Relaxed structures: Ti3Mg on amorphous SiO2

The learned potential PET-MAD made the oxide and the electrode by melting and quenching. DFT then relaxed the atoms toward forces of 0.1 eV/Å.

A periodic stack of oxide and electrode (Mg16O68Si34Ti48), relaxed in r2SCAN:
166
Lattice="10.5 0 0 0 10.5 0 0 0 25.1294" pbc="T T T"
Si 6.383 4.953 0.586
Si 3.575 5.958 0.707
O 8.829 2.745 0.767
O 5.125 9.651 0.773
Si 3.786 0.104 0.901
O 2.741 4.573 0.969
O 7.716 9.907 0.964
O 5.103 5.733 1.115
Si 0.052 7.201 1.138
O 0.424 5.622 1.179
O 8.933 7.23 1.282
O 2.581 9.624 1.32
O 0.677 2.976 1.748
O 3.053 7.06 1.733
Si 1.352 4.465 1.812
O 7.519 4.938 1.751
O 3.778 1.315 1.976
Si 9.679 2.396 2.117
O 9.561 0.759 2.345
O 0.795 8.052 2.318
Si 2.402 8.39 2.348
Si 8.072 0.053 2.421
Si 8.199 6.267 2.365
O 7.11 1.313 2.706
O 6.996 7.056 3.088
O 5.322 3.168 3.159
Si 4.116 2.051 3.37
O 9.13 3.137 3.445
O 1.59 4.763 3.398
O 9.381 6.018 3.449
O 7.811 9.486 3.643
O 3.137 8.756 3.733
Si 6.352 2.094 3.901
O 2.883 2.646 4.201
O 5.068 1.119 4.343
Si 7.093 8.14 4.269
Si 1.798 3.757 4.646
O 5.598 8.256 4.861
Si 9.469 6.271 5.04
O 7.234 2.573 5.139
O 0.493 2.909 5.094
Si 9.221 3.088 5.128
Si 3.927 8.401 5.146
O 8.359 7.554 5.303
O 8.956 4.804 5.621
O 0.43 6.683 5.616
O 3.223 6.947 5.575
O 2.144 4.644 5.979
O 3.694 9.459 6.28
Si 1.941 6.315 6.455
Mg 9.311 9.23 6.61
Mg 0.315 1.525 6.776
Mg 7.758 1.561 6.873
Mg 8.107 4.628 7.512
Mg 4.722 5.241 7.625
Mg 4.525 1.986 7.967
Ti 1.704 4.119 8.198
Mg 3.799 9.248 8.163
Mg 7.98 7.595 8.658
Ti 8.957 0.213 9.209
Ti 9.799 2.836 9.172
Ti 1.834 1.638 9.49
Mg 0.859 9.021 9.514
Ti 2.667 6.316 9.6
Ti 6.986 2.025 9.728
Ti 5.441 7.156 9.799
Ti 6.422 9.771 9.798
Ti 6.496 4.552 9.873
Mg 10.12 5.906 9.923
Ti 3.768 3.762 10.033
Ti 4.481 1.082 10.739
Ti 1.173 3.759 10.943
Ti 3.485 8.511 11.016
Ti 8.686 8.851 11.164
Ti 7.57 6.354 11.376
Ti 10.154 1.406 11.502
Ti 8.54 3.607 11.466
Ti 4.682 5.896 11.832
Ti 2.023 10.459 12.02
Ti 7.231 0.563 12.053
Ti 0.93 7.565 12.145
Ti 5.737 3.149 12.37
Ti 6.036 8.396 12.379
Ti 3.009 2.495 12.708
Ti 2.365 5.377 13.01
Ti 4.502 0.103 13.201
Ti 10.245 4.876 13.319
Ti 8.663 7.472 13.594
Ti 7.423 4.933 13.742
Mg 10.054 9.945 13.714
Ti 8.487 2.347 13.795
Ti 3.352 8.005 13.822
Ti 0.679 2.308 14.199
Ti 4.588 4.982 14.445
Ti 7.188 9.734 14.616
Ti 2.282 0.087 14.762
Ti 6.125 1.613 14.829
Ti 0.748 7.018 14.848
Ti 6.263 7.228 15.229
Ti 3.753 2.466 15.419
Ti 1.82 4.579 15.601
Ti 9.561 3.766 15.779
Ti 4.662 9.693 15.784
Ti 6.597 4.123 16.054
Ti 8.726 6.084 16.133
Mg 9.106 0.865 16.24
Ti 8.83 8.351 16.25
Ti 3.491 6.878 16.28
Ti 4.014 4.528 17.091
Mg 1.605 2.194 17.254
Ti 6.69 9.492 17.468
Mg 5.22 1.591 17.804
Mg 0.916 5.649 18.013
Mg 6.202 6.423 18.004
O 6.758 0.612 18.777
O 9.115 1.492 19.567
O 1.49 1.635 19.761
Si 6.636 8.349 19.931
Si 7.542 1.267 20.022
O 6.225 6.692 20.063
O 4.238 2.228 20.182
O 6.81 2.697 20.34
O 1.125 5.631 20.319
Si 10.444 1.775 20.424
Si 2.768 1.901 20.821
O 10.32 3.316 20.973
O 5.623 9.228 21.013
Si 5.411 3.005 21.075
O 5.131 4.591 21.082
O 7.848 8.454 21.156
Si 1.052 4.274 21.357
O 7.486 0.517 21.48
O 2.339 3.309 21.523
Si 6.053 5.871 21.459
O -0.001 0.703 21.602
Si 1.376 6.587 21.705
O 2.924 6.961 21.745
O 3.005 0.706 21.871
O 7.469 5.325 22.037
Si 6.933 9.553 21.969
O 0.509 7.869 22.112
O 5.348 6.847 22.546
O 5.317 2.485 22.615
O 1.018 5.274 22.642
Si 3.882 7.356 22.996
Si 10.475 0.395 23.174
O 3.682 8.951 23.227
Si 2.94 10.39 23.277
O 7.753 2.569 23.448
Si 8.222 5.624 23.45
O 8.915 7.049 23.354
O 9.484 9.633 23.44
Si 10.085 8.112 23.452
O 6.701 9.417 23.585
O 1.375 10.25 23.61
O 10.2 1.812 23.907
O 9.29 4.47 23.902
Si 6.231 2.454 23.954
Si 9.07 2.909 24.31
O 3.453 6.514 24.313
O 3.523 0.716 24.54
O 7.055 5.802 24.532
O 6.161 1.115 24.793
O 0.424 7.82 24.812
O 5.871 3.58 25.047
Si 6.466 10.074 25.065

A periodic stack of oxide and electrode (Mg16O68Si34Ti48), relaxed in r2SCAN:
166
Lattice="10.5 0 0 0 10.5 0 0 0 26.8339" pbc="T T T"
O 6.62 7.654 0.1
O 1.993 7.319 0.267
O 5.159 5.392 0.548
Si 3.075 8.448 0.666
Si 4.875 3.846 0.935
O 9.017 3.91 0.996
O 6.34 3.153 1.094
Si 10.423 4.726 1.14
Si 5.672 6.819 1.116
O 4.37 7.751 1.344
O 7.367 9.854 1.322
O 1.202 3.802 1.499
Si 7.796 3.22 1.817
O 2.493 9.451 1.783
O 2.279 1.546 2.139
O 8.274 1.718 2.155
O 3.855 3.742 2.217
O 10.226 5.807 2.338
Si 2.341 3.135 2.423
O 6.524 6.495 2.474
Si 7.813 0.231 2.571
Si 2.331 0.109 2.87
O 7.535 4.079 3.17
O 9 9.923 3.275
O 6.588 0.374 3.637
Si 7.13 5.562 3.66
O 1.017 10.296 3.746
O 3.57 0.188 3.927
Si 10.066 6.316 3.861
O 1.963 3.403 3.975
O 0.015 7.859 3.957
Si 10.234 9.426 4.17
O 8.488 6.204 4.287
O 4.436 7.554 4.429
O 5.936 5.365 4.771
O 0.564 5.475 4.838
Si 6.496 0.237 5.232
Si 1.809 4.487 5.153
Si 4.581 6.116 5.211
O 3.241 5.265 5.258
Si 3.629 0.435 5.519
O 6.216 9.182 5.651
O 9.848 9.687 5.723
O 5.164 1.077 5.798
Si 4.806 8.4 5.793
O 7.8 0.853 5.935
O 10.361 1.742 5.971
O 2.482 1.341 6.098
O 3.668 9.455 6.223
Si 9.341 0.563 6.426
O 1.574 3.71 6.565
O 4.825 6.966 6.675
Si 1.201 2.072 6.913
Mg 5.517 1.955 7.806
O 9.329 0.478 8.032
Mg 4.353 6.42 8.685
Ti 1.889 3.614 8.89
Mg 10.314 6.093 9.182
Mg 3.055 0.868 9.323
Ti 7.915 0.131 9.411
Ti 0.15 1.348 9.38
Mg 7.872 3.199 9.474
Mg 1.837 8.461 9.562
Ti 7.35 7.204 9.957
Ti 5.647 9.157 9.982
Ti 4.704 3.942 10.347
Ti 5.653 1.397 10.493
Ti 2.356 5.322 10.789
Ti 10.442 3.742 10.875
Ti 9.145 9.133 11.071
Ti 2.303 2.704 11.526
Ti 5.07 6.73 11.495
Ti 7.428 5.114 11.564
Ti 9.05 1.408 11.723
Mg 3.785 9.933 11.74
Mg 1.053 10.495 11.84
Mg 9.984 6.562 12.077
Ti 6.851 10.264 12.179
Mg 2.193 7.662 12.443
Ti 6.718 2.653 12.684
Ti 4.115 4.458 12.849
Ti 7.342 7.679 12.764
Ti 4.312 1.638 13.234
Ti 1.248 4.753 13.421
Ti 8.963 3.864 13.566
Ti 9.338 9.666 13.68
Ti 4.575 8.584 13.986
Ti 0.717 1.91 14.093
Ti 6.381 5.22 14.058
Ti 2.34 10.072 14.507
Ti 3.242 6.393 14.745
Ti 6.076 0.003 14.816
Ti 8.914 6.273 14.811
Ti 8.432 1.508 14.877
Ti 0.694 7.739 14.854
Ti 2.962 3.443 15.132
Ti 6.487 7.318 15.302
Ti 5.722 2.713 15.438
Ti 10.45 3.922 15.714
Ti 0.089 10.213 16.084
Ti 3.889 0.829 16.232
Ti 8.098 9.187 16.161
Ti 7.709 4.365 16.292
Ti 5.008 5.389 16.605
Ti 1.475 1.991 16.879
Ti 1.889 5.55 16.887
Ti 2.232 8.341 16.887
Ti 5.165 8.767 16.863
Ti 9.996 7.079 17.2
Ti 6.417 0.781 17.295
Ti 3.89 3.111 17.611
Mg 9.039 1.828 17.659
Ti 7.302 6.888 17.808
Mg 10.376 4.329 18.521
Mg 6.607 3.773 18.765
Mg 4.012 6.737 18.882
Mg 3.267 10.393 18.859
Si 1.311 7.118 18.971
Mg 9.019 9.271 18.978
O 8.802 7.036 19.17
O 2.262 0.44 20.324
O 9.857 4.868 20.427
O 0.586 2.606 20.476
Si 9.557 6.529 20.531
O 0.566 7.116 20.549
O 9.251 9.456 20.826
Si 1.449 1.378 21.254
Si 10.202 3.599 21.406
O 8.81 2.928 21.741
O 8.552 6.6 21.785
O 0.324 0.668 22.211
O 2.442 2.296 22.207
O 6.312 2.637 22.169
Si 9.528 10.162 22.196
O 3.389 7.504 22.475
O 6.192 7.585 22.559
O 8.192 0.544 22.653
Si 7.803 2.075 22.654
O 0.506 3.985 22.763
O 2.941 4.91 22.782
Si 7.434 6.594 22.944
Si 2.054 3.578 23.094
O 6.757 5.145 23.174
Si 4.784 7.847 23.303
O 9.708 9.127 23.448
Si 6.329 3.628 23.502
Si 3.03 6.309 23.577
O 4.777 9.335 23.9
O 7.619 2.807 24.135
O 4.968 3.523 24.325
O 8.175 7.114 24.281
O 4.428 6.655 24.413
O 2.378 3.185 24.641
O 1.769 6.418 24.578
Si 9.13 8.36 24.723
O 3.983 1.087 24.942
Si 3.841 2.677 25.122
Si 4.478 10.102 25.287
O 10.357 7.842 25.63
O 8.255 9.318 25.695
Si 0.986 6.758 25.959
O 3.378 9.293 26.154
O 5.825 10.14 26.163
O 0.26 5.448 26.576
O 4.029 3.053 26.666
Si 7.026 9.223 26.721

A periodic stack of oxide and electrode (Mg16O68Si34Ti48), relaxed in r2SCAN:
166
Lattice="10.5 0 0 0 10.5 0 0 0 27.8104" pbc="T T T"
O 4.753 1.325 0.191
O 7.852 8.263 0.773
Si 9.266 7.474 0.929
O 2.709 0.126 1.227
Si 6.374 8.764 1.157
Si 5.367 1.18 1.677
O 10.168 8.547 1.695
O 9.486 6.098 1.807
O 6.198 10.294 1.779
O 6.003 2.602 2.247
O 5.961 7.635 2.213
O 0.589 0.254 2.467
O 1.601 5.903 2.482
O 3.778 4.246 2.599
Si 2.191 0.583 2.732
O 4.074 1.456 2.771
Si 0.048 5.547 2.929
Si 10.137 9.573 2.913
Si 4.653 3 3.143
O 10.477 3.938 3.137
Si 2.961 5.505 3.284
O 1.78 2.041 3.427
O 8.669 10.147 3.407
O 4.004 6.717 3.512
Si 5.527 7.233 3.68
O 2.745 9.975 3.828
Si 0.429 2.695 4.088
O 0.237 8.842 4.22
O 9.55 1.877 4.392
O 6.475 6.127 4.431
O 10.174 6.184 4.373
O 5.711 8.576 4.59
Si 8.608 0.601 4.741
O 4.89 3.213 4.712
O 2.468 5.108 4.749
O 7.057 0.975 5.176
Si 3.041 9.918 5.42
O 4.211 0.579 5.595
O 0.988 3.106 5.567
Si 0.14 9.229 5.782
Si 1.874 4.371 6.048
Si 6.831 5.966 6.032
Si 10.035 6.282 5.984
O 9.379 10.284 5.96
Si 5.734 0.823 6.158
Si 5.389 8.544 6.188
O 3.76 8.628 6.166
O 1.568 9.957 6.161
Si 4.835 3.576 6.3
O 8.445 5.889 6.3
O 10.302 7.814 6.51
O 5.97 4.698 6.574
O 0.738 5.387 6.679
O 3.303 3.918 6.782
O 6.138 7.254 6.797
O 6.026 9.88 6.945
O 5.486 2.214 7.027
Mg 9.549 1.44 8.5
Mg 7.204 9.664 9.021
Mg 6.104 2.389 9.268
Mg 2.47 0.309 9.482
Mg 9.04 6.991 9.638
Ti 8.563 3.803 10.169
Mg 0.866 4.892 10.543
Ti 10.356 9.684 10.462
Ti 6.233 5.893 10.832
Mg 3.441 2.883 10.922
Mg 2.867 7.714 10.905
Ti 0.396 1.812 10.954
Ti 8.112 1.192 11.091
Mg 5.154 0.123 11.283
Ti 8.03 8.864 11.619
Ti 6.699 3.484 11.945
Ti 8.671 5.751 12.09
Ti 1.979 10.136 12.225
Ti 3.96 5.418 12.351
Ti 5.483 7.858 12.645
Ti 0.25 7.852 12.659
Ti 9.361 3.004 12.758
Ti 9.897 0.089 12.973
Ti 1.13 5.125 13.37
Mg 1.79 2.324 13.467
Mg 4.766 2.229 13.631
Ti 6.305 5.387 13.717
Ti 7.134 10.445 13.712
Ti 2.768 7.166 14
Ti 7.941 7.69 14.006
Mg 4.22 9.937 14.21
Ti 8.926 4.869 14.588
Ti 7.501 2.506 14.846
Ti 1.396 9.31 14.9
Ti 3.765 4.6 14.961
Ti 0.094 6.852 15.323
Ti 5.167 7.096 15.463
Ti 10.092 1.697 15.591
Ti 9.217 9.41 15.7
Ti 1.013 4.221 15.916
Ti 2.356 1.256 16.077
Ti 5.181 1.418 16.443
Ti 6.349 4.59 16.427
Ti 6.564 9.478 16.351
Ti 7.981 6.884 16.641
Ti 2.603 6.552 16.729
Ti 3.567 9.276 16.853
Ti 7.926 1.305 17.235
Ti 9.051 4.074 17.22
Ti 3.245 3.545 17.538
Ti 0.781 10.053 17.457
Ti 0.728 2.434 17.96
Ti 10.458 7.516 18.032
Ti 5.706 7.827 18.099
Ti 4.599 5.609 18.323
Ti 8.472 9.316 18.422
Ti 3.456 0.916 18.469
Ti 5.914 2.935 18.498
Ti 1.081 5.091 18.527
Ti 6.16 0.185 18.889
Mg 7.729 5.778 19.305
Mg 2.697 8.142 19.251
Mg 8.671 2.628 19.687
O 7.389 9.498 20.233
Mg 3.42 3.162 20.252
Si 0.111 8.646 20.4
O 0.26 10.282 20.931
O 6.929 7.113 21.249
O 1.741 8.236 21.186
O 9.396 8.222 21.542
Si 7.808 8.55 21.469
O 2.572 5.857 21.91
O 4.31 7.747 21.908
O 5.12 5.209 22.007
O 0.883 1.99 22.211
Si 5.615 6.768 22.152
Si 2.704 7.464 22.203
Si 0.423 0.421 22.375
O 3.098 3.423 22.397
Si 3.667 4.939 22.675
O 7.298 9.058 22.957
Si 1.699 2.973 23.183
O 9.648 0.28 23.444
O 1.419 10.169 23.482
O 0.877 4.307 23.627
O 6.055 6.932 23.71
O 2.44 7.588 23.808
O 3.74 5.331 24.242
Si 6.769 8.273 24.277
O 2.149 2.247 24.548
Si 0.176 10.134 24.576
O 9.794 5.916 25.02
Si 2.95 6.571 24.975
Si 0.543 4.876 25.132
O 5.658 9.123 25.114
O 10.379 8.656 25.152
O 7.945 7.823 25.298
Si 9.464 7.398 25.646
O 1.734 5.816 25.729
O 0.358 0.736 25.775
Si 1.26 2.091 25.901
O 0.42 3.503 26.045
O 3.829 7.415 26.028
Si 4.602 8.817 26.309
O 3.522 10.023 26.527
O 2.299 1.855 27.112
O 9.723 7.196 27.229
Si 3.285 0.687 27.638
O 5.42 8.674 27.688
